Relaxed point defects in Ga2TeSe (P-6m2)

Each is one defect in a periodic cell, named by the atoms that it adds and removes. Nearby atoms may have rearranged, and its site needn't be the most stable one. Unless it was free, the lattice is the bulk crystal's, which may come from another functional.

One Ga vacancy (Ga27Se14Te14, charge -1), loosely relaxed in r2SCAN+rVV10:
55
Lattice="7.8383 6.7882 0 -1.9596 10.1823 0 0 0 16.5241" pbc="T T T"
Ga 5.917 5.69 1.123
Ga 3.829 9.143 1.086
Ga 2.066 12.583 1.146
Ga 0.077 9.038 1.186
Ga 1.962 5.749 1.346
Ga 5.891 12.526 1.382
Te 6.144 8.219 1.829
Te -0.182 11.543 1.911
Te 0.035 4.571 2.577
Te 4.011 4.628 2.578
Te 2.043 8.035 2.633
Te 3.875 11.334 2.57
Te 5.907 14.863 2.589
Se -0.034 2.254 5.904
Se 1.933 5.664 5.93
Se 5.849 5.675 5.945
Se -0.026 9.07 5.941
Se 1.913 12.45 5.934
Se 5.833 12.459 5.925
Se 3.9 9.057 5.953
Ga -0.03 4.52 6.983
Ga 3.897 4.531 7.025
Ga 1.941 7.922 7.026
Ga 5.873 7.931 7.041
Ga -0.033 11.326 7.034
Ga 3.89 11.329 7.026
Ga 5.861 14.718 7.023
Ga -0.032 4.518 9.428
Ga 3.897 4.522 9.469
Ga 1.932 7.917 9.469
Ga 5.87 7.925 9.482
Ga -0.034 11.325 9.476
Ga 3.893 11.312 9.469
Ga 5.86 14.707 9.467
Se 1.909 5.643 10.534
Se 5.852 12.439 10.545
Se -0.032 2.283 10.577
Se 5.849 5.657 10.56
Se 3.885 9.048 10.557
Se -0.035 9.06 10.559
Se 1.923 12.444 10.563
Te 1.964 7.778 13.842
Te 3.896 4.483 13.911
Te 3.986 11.261 13.905
Te 5.95 14.558 13.933
Te 6.017 7.903 14.179
Te -0.058 11.264 14.234
Te 0.025 4.209 14.65
Ga 5.899 5.506 15.232
Ga 3.85 8.984 15.199
Ga 0.069 8.881 15.286
Ga 2.047 12.419 15.253
Ga 2.052 5.675 15.441
Ga 5.801 12.417 15.476
Ga 0.014 1.962 16.168

One Ga vacancy (Ga27Se14Te14, charge -3), relaxed in r2SCAN+rVV10:
55
Lattice="7.8383 6.7882 0 -1.9596 10.1823 0 0 0 16.5241" pbc="T T T"
Ga 0.026 2.273 0.014
Ga 1.984 5.677 1.196
Ga 5.893 5.657 1.188
Ga 0.051 9.041 1.195
Ga 3.915 9.009 1.188
Ga 1.982 12.431 1.186
Ga 5.916 12.434 1.189
Te 0.05 4.371 2.299
Te 6.031 7.999 2.281
Te -0.062 11.365 2.329
Te 3.962 4.516 2.53
Te 3.954 11.288 2.511
Te 5.917 14.699 2.517
Te 1.99 7.908 2.578
Se -0.032 2.276 5.903
Se 1.898 5.654 5.918
Se 5.847 5.683 5.918
Se -0.026 9.078 5.925
Se 3.9 9.052 5.942
Se 1.909 12.443 5.923
Se 5.828 12.451 5.928
Ga -0.041 4.528 7.014
Ga 3.892 4.536 7.009
Ga 1.934 7.916 7.014
Ga 5.879 7.931 7.017
Ga -0.036 11.328 7.018
Ga 3.883 11.32 7.019
Ga 5.859 14.723 7.012
Ga -0.04 4.526 9.468
Ga 3.888 4.539 9.47
Ga 1.935 7.92 9.468
Ga 5.876 7.931 9.467
Ga -0.035 11.329 9.469
Ga 3.882 11.319 9.467
Ga 5.857 14.724 9.469
Se 3.9 9.052 10.545
Se -0.033 2.275 10.58
Se 1.897 5.657 10.563
Se 5.845 5.683 10.562
Se -0.027 9.077 10.556
Se 1.91 12.447 10.56
Se 5.829 12.451 10.552
Te 3.955 4.518 13.948
Te 1.994 7.909 13.901
Te 3.96 11.293 13.972
Te 5.917 14.701 13.966
Te -0.079 11.366 14.15
Te 0.056 4.369 14.177
Te 6.051 8.004 14.204
Ga 1.98 5.678 15.283
Ga 5.891 5.662 15.288
Ga 0.054 9.046 15.281
Ga 3.924 9.007 15.285
Ga 1.974 12.427 15.284
Ga 5.927 12.433 15.288

One Te vacancy (Ga28Se14Te13, charge +2), relaxed in r2SCAN+rVV10:
55
Lattice="7.8383 6.7882 0 -1.9596 10.1823 0 0 0 16.5241" pbc="T T T"
Ga -0.325 2.425 1.071
Ga 0.028 8.667 1.069
Ga 2.281 12.643 1.068
Ga 5.893 5.615 1.214
Ga 1.959 5.674 1.232
Ga 3.953 9.065 1.217
Ga 5.921 12.453 1.286
Te 0.071 4.456 2.642
Te 3.9 4.494 2.624
Te 5.934 7.867 2.618
Te 1.979 8.004 2.631
Te 3.898 11.322 2.625
Te 5.937 14.773 2.638
Se -0.021 2.266 5.962
Se 1.931 5.662 5.965
Se 5.852 5.661 5.966
Se -0.027 9.064 5.963
Se 3.894 9.058 5.963
Se 1.924 12.448 5.959
Se 5.848 12.451 5.965
Ga 3.895 11.323 7.049
Ga -0.021 4.527 7.052
Ga 3.9 4.522 7.051
Ga 1.941 7.928 7.05
Ga 5.868 7.926 7.05
Ga -0.016 11.318 7.06
Ga 5.866 14.713 7.055
Ga -0.022 4.529 9.493
Ga 3.903 4.528 9.492
Ga 1.941 7.92 9.492
Ga 5.867 7.928 9.492
Ga -0.013 11.317 9.501
Ga 3.899 11.318 9.491
Ga 5.865 14.71 9.496
Se -0.023 2.268 10.585
Se 1.93 5.659 10.573
Se 5.853 5.664 10.572
Se -0.026 9.057 10.586
Se 3.891 9.056 10.574
Se 5.848 12.449 10.579
Se 1.934 12.452 10.587
Te 3.934 4.544 13.949
Te 0.027 4.567 13.974
Te 2.017 7.91 13.956
Te 5.884 7.898 13.953
Te 0.024 11.306 13.954
Te 3.99 11.304 13.976
Te 5.876 14.675 13.956
Ga 0.005 2.272 15.192
Ga 0.009 9.028 15.192
Ga 1.986 12.447 15.191
Ga 5.89 5.647 15.303
Ga 1.983 5.667 15.32
Ga 3.942 9.053 15.311
Ga 5.904 12.45 15.356

One Te vacancy (Ga28Se14Te13, charge -2), loosely relaxed in r2SCAN+rVV10:
55
Lattice="7.8383 6.7882 0 -1.9596 10.1823 0 0 0 16.5241" pbc="T T T"
Ga 0.55 2.203 1.213
Ga 5.886 5.552 1.246
Ga 5.93 12.547 1.244
Ga 1.961 5.634 1.252
Ga 4.154 9.091 1.303
Ga 0.386 9.512 1.251
Ga 1.139 11.942 1.285
Te 3.85 11.428 2.437
Te 6.146 14.906 2.438
Te 3.859 4.263 2.454
Te -0.013 4.507 2.546
Te 2.13 7.922 2.533
Te 6.165 7.863 2.477
Se 1.938 5.675 5.939
Se 5.856 5.669 5.92
Se 3.911 9.073 5.928
Se 1.921 12.454 5.944
Se 5.852 12.464 5.924
Se -0.011 2.273 5.953
Se -0.014 9.076 5.95
Ga -0.015 4.548 7.027
Ga 3.909 4.541 7.022
Ga 1.965 7.94 7.027
Ga 5.871 7.925 7.024
Ga 3.906 11.333 7.019
Ga 5.863 14.722 7.022
Ga -0.011 11.324 7.062
Ga 3.908 4.545 9.469
Ga -0.021 4.552 9.472
Ga 1.947 7.934 9.472
Ga 5.856 7.934 9.472
Ga -0.016 11.33 9.504
Ga 3.901 11.335 9.466
Ga 5.858 14.724 9.469
Se -0.038 2.29 10.561
Se 1.934 5.672 10.563
Se 5.85 5.674 10.569
Se -0.028 9.056 10.565
Se 3.889 9.076 10.562
Se 1.94 12.469 10.571
Se 5.847 12.463 10.568
Te -0.06 11.284 13.799
Te -0.032 4.535 13.941
Te 5.823 7.875 13.937
Te 1.992 7.914 14.018
Te 5.883 14.713 14.005
Te 3.884 4.433 14.09
Te 3.869 11.321 14.132
Ga -0.039 2.229 15.306
Ga 1.899 5.644 15.34
Ga 5.849 5.638 15.335
Ga 0.016 9.116 15.34
Ga 5.885 12.466 15.346
Ga 3.953 9.013 15.392
Ga 1.744 12.329 15.441

One Te vacancy (Ga28Se14Te13, charge -1, atomic moments summing to 0.6 μB), relaxed in r2SCAN+rVV10:
55
Lattice="7.8383 6.7882 0 -1.9596 10.1823 0 0 0 16.5241" pbc="T T T"
Ga 0.514 2.105 1.24
Ga 0.258 9.511 1.218
Ga 5.861 5.533 1.264
Ga 1.92 5.693 1.264
Ga 4.105 9.088 1.291
Ga 1.281 12.005 1.253
Ga 5.909 12.535 1.253
Te 3.81 4.309 2.472
Te -0.011 4.454 2.535
Te 6.11 7.856 2.497
Te 2.058 8 2.55
Te 3.799 11.432 2.453
Te 6.11 14.899 2.48
Se -0.019 2.273 5.938
Se 1.931 5.673 5.934
Se 5.851 5.67 5.923
Se -0.021 9.077 5.947
Se 3.899 9.073 5.927
Se 1.917 12.455 5.942
Se 5.847 12.462 5.924
Ga -0.021 4.542 7.019
Ga 3.903 4.541 7.018
Ga 1.956 7.936 7.022
Ga 5.864 7.931 7.017
Ga -0.02 11.328 7.049
Ga 3.899 11.332 7.019
Ga 5.86 14.721 7.016
Ga -0.025 4.545 9.464
Ga 3.904 4.542 9.464
Ga 1.944 7.928 9.467
Ga 5.851 7.933 9.464
Ga -0.021 11.329 9.488
Ga 3.9 11.328 9.465
Ga 5.855 14.715 9.462
Se -0.042 2.284 10.552
Se 1.93 5.668 10.556
Se 5.85 5.672 10.556
Se -0.032 9.054 10.55
Se 3.886 9.069 10.56
Se 1.938 12.466 10.559
Se 5.845 12.459 10.563
Te 0.001 11.288 13.772
Te 0.001 4.512 14.017
Te 2.013 7.919 14.023
Te 5.888 7.873 14.032
Te 5.917 14.7 14.012
Te 3.904 4.469 14.077
Te 3.907 11.325 14.099
Ga 0.079 2.192 15.311
Ga 0.035 9.132 15.306
Ga 5.881 5.6 15.363
Ga 1.934 5.667 15.362
Ga 3.964 9.036 15.389
Ga 1.807 12.352 15.386
Ga 5.896 12.46 15.362

One Se vacancy (Ga28Se13Te14, charge +2), relaxed in r2SCAN+rVV10:
55
Lattice="7.8383 6.7882 0 -1.9596 10.1823 0 0 0 16.5241" pbc="T T T"
Ga 0.017 2.26 1.165
Ga 1.979 5.643 1.181
Ga 5.895 5.657 1.189
Ga 0.014 9.046 1.191
Ga 3.946 9.05 1.184
Ga 1.969 12.438 1.189
Ga 5.905 12.436 1.185
Te 0.034 4.507 2.515
Te 3.948 4.517 2.514
Te 1.993 7.907 2.502
Te 5.921 7.921 2.514
Te 0.014 11.311 2.515
Te 3.951 11.311 2.51
Te 5.906 14.698 2.513
Se 1.92 5.641 5.893
Se 5.792 5.649 5.904
Se 3.882 9.043 5.895
Se -0.042 9.059 5.887
Se 1.988 12.433 5.9
Se 5.878 12.5 5.9
Ga 1.925 7.914 7.009
Ga 3.975 11.313 7.044
Ga 3.862 4.479 7.056
Ga 5.825 14.779 7.051
Ga -0.026 4.948 7.165
Ga 5.487 7.711 7.161
Ga 0.369 11.109 7.154
Ga 3.884 4.51 9.507
Ga 1.934 7.918 9.477
Ga 3.921 11.312 9.495
Ga 5.852 14.722 9.503
Ga -0.026 4.54 9.592
Ga 5.845 7.914 9.589
Ga -0.006 11.314 9.581
Se -0.031 2.263 10.569
Se 5.835 5.647 10.593
Se 1.934 5.672 10.595
Se -0.027 9.047 10.586
Se 3.871 9.058 10.584
Se 1.952 12.439 10.595
Se 5.839 12.463 10.601
Te 5.905 7.909 13.948
Te 0.038 4.518 13.955
Te 3.955 4.511 13.957
Te 1.995 7.919 13.964
Te 0.032 11.303 13.952
Te 3.948 11.31 13.954
Te 5.909 14.699 13.963
Ga 0.016 2.254 15.27
Ga 1.988 5.651 15.279
Ga 5.896 5.654 15.286
Ga 0.016 9.047 15.288
Ga 3.946 9.054 15.281
Ga 1.974 12.436 15.286
Ga 5.901 12.434 15.282

One Se vacancy (Ga28Se13Te14, charge -2), loosely relaxed in r2SCAN+rVV10:
55
Lattice="7.8383 6.7882 0 -1.9596 10.1823 0 0 0 16.5241" pbc="T T T"
Ga 0.033 2.286 1.213
Ga 5.922 5.667 1.244
Ga 0.025 9.056 1.247
Ga 3.942 9.056 1.23
Ga 1.992 12.461 1.236
Ga 1.984 5.667 1.256
Ga 5.912 12.448 1.263
Te 0.044 4.522 2.607
Te 3.969 4.54 2.585
Te 1.995 7.931 2.59
Te 5.933 7.94 2.568
Te 0.034 11.329 2.57
Te 3.953 11.31 2.58
Te 5.925 14.713 2.601
Se 3.751 9.161 5.944
Se 1.861 5.646 5.984
Se 5.887 5.922 6.002
Se -0.087 9.222 6.002
Se 5.882 12.514 6.033
Se 1.988 12.591 5.958
Ga -0.041 3.116 7.003
Ga 3.887 4.728 6.965
Ga 1.844 7.907 6.957
Ga 5.839 8.304 6.99
Ga 3.935 11.451 6.989
Ga -0.061 11.667 7.011
Ga 5.824 14.778 6.977
Ga -0.014 4.279 9.221
Ga 3.919 4.526 9.409
Ga 1.929 7.878 9.401
Ga 5.827 7.892 9.448
Ga 3.885 11.296 9.427
Ga 5.862 14.697 9.418
Ga 0.035 11.257 9.456
Se 1.85 5.569 10.402
Se 5.933 12.373 10.393
Se -0.033 2.141 10.648
Se 5.842 5.624 10.574
Se -0.007 8.974 10.56
Se 3.825 9.045 10.57
Se 1.972 12.472 10.57
Te 0.044 4.539 13.982
Te 3.95 4.534 14.005
Te 1.997 7.919 13.996
Te 5.92 7.917 13.979
Te 0.045 11.308 13.988
Te 3.972 11.323 13.998
Te 5.907 14.703 14.003
Ga 0.031 2.272 15.311
Ga 5.903 5.668 15.342
Ga 0.022 9.051 15.344
Ga 3.951 9.052 15.326
Ga 1.988 12.446 15.333
Ga 1.98 5.664 15.352
Ga 5.916 12.444 15.355

One Se vacancy (Ga28Se13Te14, charge -4), relaxed in r2SCAN+rVV10:
55
Lattice="7.8383 6.7882 0 -1.9596 10.1823 0 0 0 16.5241" pbc="T T T"
Ga 0.016 2.285 1.231
Ga 1.958 5.645 1.249
Ga 5.9 5.646 1.227
Ga 0.01 9.047 1.227
Ga 1.985 12.444 1.224
Ga 5.908 12.429 1.235
Ga 3.932 9.046 1.255
Te 0.025 4.511 2.643
Te 3.949 4.521 2.581
Te 1.973 7.917 2.594
Te 5.926 7.912 2.591
Te 0.024 11.317 2.576
Te 3.95 11.316 2.592
Te 5.907 14.698 2.583
Se 1.986 5.668 6.026
Se 5.879 5.7 6.018
Se -0.042 9.009 6.001
Se 3.808 9.101 5.995
Se 1.917 12.468 6.013
Se 5.842 12.431 6.055
Ga 0.016 3.852 6.75
Ga 1.47 1.455 6.799
Ga 6.284 8.309 6.782
Ga 3.95 4.545 7.033
Ga 1.916 7.916 7.041
Ga 3.859 11.337 7.032
Ga 5.852 14.694 7.023
Ga 0.007 4.401 9.296
Ga 5.921 7.969 9.34
Ga -0.062 11.333 9.35
Ga 3.955 4.521 9.487
Ga 1.932 7.919 9.482
Ga 3.866 11.323 9.486
Ga 5.859 14.69 9.472
Se 1.955 5.636 10.533
Se 5.862 12.411 10.531
Se 5.88 5.651 10.598
Se -0.039 9.005 10.594
Se 3.845 9.073 10.593
Se 1.944 12.461 10.616
Se -0.021 2.252 10.705
Te 3.955 4.526 13.943
Te 3.941 11.303 13.936
Te 0.036 4.531 13.964
Te 1.999 7.913 13.975
Te 5.903 7.928 13.984
Te 0.03 11.305 13.981
Te 5.9 14.695 13.953
Ga 0.02 2.275 15.316
Ga 1.987 5.648 15.329
Ga 5.895 5.653 15.311
Ga 0.012 9.028 15.314
Ga 3.931 9.067 15.337
Ga 5.885 12.427 15.311
Ga 1.989 12.454 15.306

One Se vacancy (Ga28Se13Te14, charge -1, atomic moments summing to 0.6 μB), relaxed in r2SCAN+rVV10:
55
Lattice="7.8383 6.7882 0 -1.9596 10.1823 0 0 0 16.5241" pbc="T T T"
Ga 0.033 2.267 1.207
Ga 1.996 5.655 1.237
Ga 5.92 5.655 1.238
Ga 0.027 9.047 1.239
Ga 3.949 9.056 1.234
Ga 5.914 12.44 1.238
Ga 1.993 12.456 1.24
Te 0.05 4.511 2.568
Te 3.97 4.535 2.578
Te 2.003 7.916 2.571
Te 5.934 7.928 2.561
Te 0.034 11.32 2.565
Te 3.961 11.314 2.572
Te 5.923 14.699 2.582
Se 1.982 12.546 5.925
Se 1.802 5.514 5.988
Se 5.908 5.85 5.99
Se 3.804 9.038 5.959
Se -0.079 9.17 5.981
Se 5.904 12.356 6.002
Ga -0.083 3.794 6.966
Ga 3.91 4.634 6.973
Ga 1.815 7.865 6.989
Ga 5.957 8.262 7.006
Ga 3.882 11.338 6.983
Ga -0.175 11.668 6.958
Ga 5.858 14.71 6.978
Ga -0.023 4.384 9.387
Ga 3.912 4.54 9.416
Ga 1.906 7.878 9.429
Ga -0.053 11.329 9.446
Ga 3.875 11.303 9.424
Ga 5.856 14.677 9.42
Ga 5.904 7.949 9.477
Se 1.9 5.611 10.495
Se 5.859 5.654 10.526
Se -0.04 9.032 10.522
Se 3.852 9.035 10.517
Se 5.864 12.403 10.485
Se 1.936 12.466 10.528
Se -0.03 2.215 10.701
Te 0.048 4.531 13.991
Te 3.966 4.528 14.001
Te 2.003 7.916 13.998
Te 5.912 7.912 13.997
Te 0.058 11.307 13.998
Te 3.965 11.316 13.994
Te 5.927 14.702 13.997
Ga 0.034 2.262 15.311
Ga 1.993 5.655 15.339
Ga 5.916 5.652 15.339
Ga 0.033 9.049 15.339
Ga 3.947 9.056 15.334
Ga 5.915 12.441 15.337
Ga 1.998 12.451 15.34

One interstitial Ga atom (Ga29Se14Te14, charge +3), relaxed in r2SCAN+rVV10:
57
Lattice="7.8383 6.7882 0 -1.9596 10.1823 0 0 0 16.5241" pbc="T T T"
Ga 5.814 5.627 1.034
Ga 0.037 2.353 1.052
Ga 0.083 9.013 1.06
Ga 1.959 5.685 1.165
Ga 3.782 9.101 1.172
Ga 5.895 12.321 1.179
Ga 2.047 12.508 1.184
Te 5.911 7.92 2.286
Te 5.886 14.741 2.316
Te -0.008 11.288 2.357
Te 0.048 4.512 2.539
Te 3.938 4.565 2.519
Te 1.936 7.913 2.575
Te 3.934 11.313 2.566
Ga 7.791 6.791 4.244
Se 1.937 5.649 5.975
Se 3.94 9.053 5.983
Se 1.93 12.418 5.994
Se 5.846 12.471 5.993
Se -0.011 2.192 6.069
Se 5.92 5.692 6.066
Se -0.057 9.075 6.085
Ga 3.867 4.482 7.072
Ga -0.022 4.576 7.071
Ga 2.02 7.9 7.075
Ga 3.915 11.312 7.101
Ga 5.835 7.94 7.187
Ga 0.033 11.325 7.187
Ga 5.872 14.663 7.188
Ga -0.028 4.491 9.542
Ga 3.938 4.537 9.542
Ga 1.938 7.945 9.542
Ga 3.907 11.309 9.544
Ga 5.851 7.926 9.619
Ga -0.001 11.322 9.619
Ga 5.864 14.698 9.619
Se 1.933 5.652 10.555
Se 3.872 9.064 10.648
Se 5.864 12.419 10.635
Se 1.959 12.474 10.634
Se -0.025 2.27 10.659
Se 5.85 5.656 10.664
Se -0.015 9.05 10.651
Te 3.905 4.5 13.93
Te 0.03 4.56 13.903
Te 2.013 7.904 13.872
Te 5.891 7.95 13.93
Te 0.037 11.307 13.906
Te 5.903 14.686 13.928
Te 3.943 11.318 13.981
Ga 5.872 5.659 15.145
Ga 0.033 2.292 15.164
Ga 0.048 9.032 15.167
Ga 1.965 5.685 15.259
Ga 3.907 9.036 15.254
Ga 1.952 12.436 15.261
Ga 5.909 12.445 15.26

One interstitial Ga atom (Ga29Se14Te14, charge -1), relaxed in r2SCAN+rVV10:
57
Lattice="7.8383 6.7882 0 -1.9596 10.1823 0 0 0 16.5241" pbc="T T T"
Ga 0.032 2.215 1.202
Ga 1.992 5.618 1.205
Ga 5.906 5.614 1.205
Ga 0.035 9.012 1.197
Ga 3.953 9.001 1.209
Ga 1.992 12.401 1.206
Ga 5.918 12.405 1.209
Te 0.047 4.476 2.537
Te 3.96 4.481 2.539
Te 1.998 7.879 2.542
Te 5.925 7.871 2.544
Te 0.043 11.267 2.538
Te 3.966 11.268 2.538
Te 5.926 14.672 2.535
Se 1.857 5.764 5.945
Se 3.79 9.11 5.874
Se 1.75 12.615 5.884
Se 5.883 12.606 5.877
Se -0.117 2.378 6.006
Se 5.767 5.76 5.961
Se -0.123 9.184 5.971
Ga 3.823 11.484 6.856
Ga 3.801 4.663 7.034
Ga 1.845 8.059 7.048
Ga 5.773 14.824 7.04
Ga -0.106 4.618 7.103
Ga 5.757 8.093 7.053
Ga -0.055 11.396 7.123
Ga 2.35 10.742 8.785
Ga 5.267 10.778 8.819
Ga 3.839 4.566 9.482
Ga 5.746 7.944 9.485
Ga 1.827 7.978 9.488
Ga 5.798 14.752 9.483
Ga 0.054 4.694 9.565
Ga -0.23 11.452 9.58
Se 3.797 9.177 10.514
Se -0.213 2.371 10.625
Se 5.786 5.673 10.584
Se -0.148 9.132 10.587
Se 1.767 12.535 10.581
Se 5.911 12.569 10.596
Se 1.987 5.748 10.679
Te 0.045 4.484 13.978
Te 3.965 4.468 13.974
Te 2.01 7.88 13.974
Te 5.919 7.87 13.971
Te 0.043 11.272 13.97
Te 3.971 11.267 13.96
Te 5.918 14.66 13.971
Ga 0.031 2.217 15.303
Ga 1.998 5.614 15.306
Ga 5.908 5.611 15.307
Ga 0.029 9.01 15.3
Ga 3.957 9.014 15.309
Ga 2 12.391 15.307
Ga 5.909 12.401 15.309

One interstitial Ga atom (Ga29Se14Te14, charge -3), relaxed in r2SCAN+rVV10:
57
Lattice="7.8383 6.7882 0 -1.9596 10.1823 0 0 0 16.5241" pbc="T T T"
Ga 0.11 11.022 0.499
Ga 1.912 5.694 1.027
Ga 2.044 12.373 1.002
Ga 0.075 2.162 1.07
Ga 3.915 9.031 1.12
Ga 5.918 12.382 1.058
Ga 5.815 5.635 1.162
Ga 0.002 9.21 2.058
Te 3.849 4.417 2.395
Te 0.056 4.467 2.391
Te 3.947 11.274 2.45
Te 5.908 7.922 2.451
Te 2.129 7.793 2.64
Te 5.73 14.544 2.569
Te -0.351 11.276 3.724
Se 1.999 5.555 5.999
Se 5.908 5.767 5.959
Se 0.013 8.671 6.029
Se 3.787 9.033 5.975
Se 5.864 12.465 5.96
Se 2.196 12.562 5.969
Se -0.314 2.5 6.06
Ga -0.042 11.264 6.385
Ga -0.055 4.649 7.129
Ga 4.03 4.561 7.056
Ga 1.972 7.768 7.122
Ga 5.748 7.994 7.09
Ga 3.975 11.299 7.06
Ga 5.813 14.666 7.075
Ga -0.025 11.316 8.985
Ga -0.014 4.607 9.542
Ga 3.951 4.563 9.481
Ga 1.99 7.899 9.532
Ga 5.829 7.942 9.51
Ga 3.94 11.31 9.487
Ga 5.851 14.72 9.493
Se 0.043 2.249 10.406
Se -0.014 9.142 10.403
Se 1.868 12.41 10.376
Se 1.982 5.654 10.63
Se 5.882 5.69 10.611
Se 3.895 9.081 10.638
Se 5.838 12.49 10.638
Te 4.032 4.703 13.718
Te 0.017 4.74 13.752
Te 3.982 11.333 13.752
Te 5.845 8.005 13.871
Te 1.864 8.071 13.926
Te 5.978 14.907 14.029
Te 0.049 11.343 14.328
Ga 2.039 5.736 15.104
Ga 5.846 12.546 15.142
Ga 2.205 12.715 15.137
Ga -0.136 2.545 15.191
Ga 3.852 9.127 15.2
Ga 5.9 5.763 15.252
Ga 0.06 7.962 16.103

One interstitial Ga atom (Ga29Se14Te14, charge -2, atomic moments summing to 0.6 μB), loosely relaxed in r2SCAN+rVV10:
57
Lattice="7.8383 6.7882 0 -1.9596 10.1823 0 0 0 16.5241" pbc="T T T"
Ga 0.158 10.875 0.209
Ga 1.855 5.763 1.04
Ga 1.952 12.404 0.999
Ga 5.83 12.431 1.089
Ga 5.785 5.632 1.208
Ga 3.907 9.092 1.196
Ga 0.231 2.101 1.323
Ga -0.028 9.192 1.975
Te 3.795 4.44 2.403
Te -0.008 4.525 2.402
Te 5.898 7.925 2.492
Te 3.862 11.339 2.496
Te 5.716 14.59 2.64
Te 2.107 7.831 2.675
Te -0.087 11.353 3.526
Se 5.876 5.718 5.935
Se 3.802 9.03 5.94
Se 5.855 12.436 5.94
Se -0.272 2.421 5.969
Se 1.966 5.568 5.96
Se -0.025 8.754 5.951
Se 2.153 12.543 5.966
Ga -0.056 11.281 6.428
Ga 5.809 14.656 7.044
Ga -0.049 4.593 7.083
Ga 3.98 4.559 7.053
Ga 1.948 7.801 7.063
Ga 5.758 7.955 7.052
Ga 3.963 11.278 7.058
Ga -0.027 11.304 9.019
Ga 3.929 4.549 9.481
Ga -0.017 4.554 9.506
Ga 1.963 7.897 9.485
Ga 5.835 7.929 9.478
Ga 3.932 11.289 9.487
Ga 5.859 14.7 9.469
Se 0.031 2.224 10.416
Se -0.02 9.125 10.405
Se 1.871 12.399 10.386
Se 1.949 5.654 10.596
Se 5.883 5.675 10.573
Se 3.886 9.044 10.608
Se 5.851 12.461 10.606
Te 4.058 4.768 13.704
Te 4 11.354 13.76
Te 0.047 4.686 13.866
Te 1.896 8.105 14.026
Te 5.899 8.053 14.035
Te 0.081 11.42 14.142
Te 5.975 14.919 14.079
Ga 2.084 5.747 15.133
Ga 2.203 12.76 15.106
Ga 5.844 12.551 15.172
Ga 0.001 2.496 15.333
Ga 5.896 5.759 15.311
Ga 3.876 9.195 15.288
Ga 0.041 7.823 16.135

One interstitial Te atom (Ga28Se14Te15, charge +2), loosely relaxed in r2SCAN+rVV10:
57
Lattice="7.8383 6.7882 0 -1.9596 10.1823 0 0 0 16.5241" pbc="T T T"
Ga -0.082 2.406 0.923
Ga 0.112 8.64 0.938
Ga 2.428 12.629 0.958
Ga 2.113 5.619 1.133
Ga 4.006 9.059 1.101
Ga 5.959 12.459 1.139
Ga 6.014 5.643 1.167
Te 0.235 11.228 1.516
Te 0.122 4.526 2.447
Te 4.06 4.486 2.527
Te 2.111 7.895 2.475
Te 6.031 7.929 2.523
Te 4.046 11.273 2.504
Te 6.021 14.696 2.526
Te 1.112 1.433 3.966
Se 1.855 5.682 6.005
Se 5.754 5.679 6.01
Se 3.806 9.072 6.019
Se 1.804 12.428 6.047
Se 5.771 12.491 6.01
Se -0.087 9.101 6.09
Se -0.16 2.287 6.402
Ga 3.81 4.537 7.092
Ga 1.886 7.928 7.119
Ga 3.833 11.334 7.102
Ga 5.764 14.742 7.107
Ga -0.102 4.684 7.168
Ga 5.647 7.87 7.191
Ga -0.035 11.292 7.309
Ga 3.845 4.514 9.551
Ga -0.079 4.566 9.594
Ga 1.871 7.929 9.567
Ga 5.759 7.919 9.608
Ga 3.826 11.339 9.552
Ga 5.806 14.74 9.554
Ga -0.061 11.317 9.716
Se -0.122 2.295 10.648
Se 1.896 5.669 10.635
Se 5.786 5.651 10.633
Se 3.801 9.087 10.636
Se 5.773 12.476 10.616
Se -0.087 9.028 10.694
Se 1.903 12.476 10.7
Te 4.046 4.541 13.847
Te 0.131 4.575 13.845
Te 2.138 7.843 13.845
Te 5.961 7.85 13.811
Te 4.106 11.233 13.826
Te 5.918 14.647 13.832
Te 0.151 11.268 13.98
Ga 0.033 2.28 15.033
Ga 0.101 8.877 15.067
Ga 2.202 12.466 15.094
Ga 2.094 5.607 15.233
Ga 5.985 5.644 15.241
Ga 4.043 9.015 15.195
Ga 5.974 12.427 15.224

One interstitial Te atom (Ga28Se14Te15, charge +4), loosely relaxed in r2SCAN+rVV10:
57
Lattice="7.8383 6.7882 0 -1.9596 10.1823 0 0 0 16.5241" pbc="T T T"
Ga 5.932 12.088 0.951
Ga 2.199 12.617 1.01
Ga 0 2.318 1.06
Ga 5.823 5.573 1.125
Ga 0.02 8.946 1.11
Ga 3.66 9.151 1.06
Ga 1.967 5.649 1.15
Te 5.825 7.937 2.381
Te 0.066 11.316 2.357
Te 0.015 4.524 2.533
Te 3.945 11.342 2.503
Te 5.867 14.596 2.53
Te 3.891 4.505 2.569
Te 1.965 7.898 2.578
Te -1.927 10.167 4.123
Se 1.956 5.648 5.938
Se 3.96 9.063 5.945
Se 1.936 12.408 5.953
Se 5.851 12.476 5.961
Se 0.003 2.253 6.108
Se 5.898 5.683 6.094
Se -0.023 9.074 6.097
Ga 2.082 7.88 7.044
Ga 3.847 4.449 7.05
Ga -0.016 4.635 7.063
Ga 3.923 11.316 7.075
Ga 5.837 7.965 7.176
Ga 0.057 11.349 7.187
Ga 5.876 14.646 7.181
Ga -0.014 4.484 9.527
Ga 3.968 4.525 9.525
Ga 1.939 7.938 9.516
Ga 3.924 11.302 9.523
Ga 5.869 7.919 9.598
Ga 0.015 11.31 9.614
Ga 5.886 14.688 9.606
Se 1.956 5.651 10.505
Se -0.011 2.263 10.634
Se 5.872 5.652 10.631
Se 0.004 9.035 10.635
Se 3.876 9.046 10.606
Se 5.882 12.411 10.614
Se 1.976 12.469 10.611
Te 0.064 4.493 13.83
Te 3.917 11.258 13.824
Te 3.92 4.531 13.881
Te 1.951 7.863 13.898
Te 5.883 7.88 13.94
Te 0.006 11.25 13.93
Te 5.876 14.688 13.881
Ga 1.967 12.434 15.12
Ga 5.896 12.393 15.061
Ga 0.003 2.268 15.174
Ga 1.958 5.623 15.248
Ga 5.873 5.603 15.227
Ga -0.008 8.978 15.217
Ga 3.894 9.027 15.166
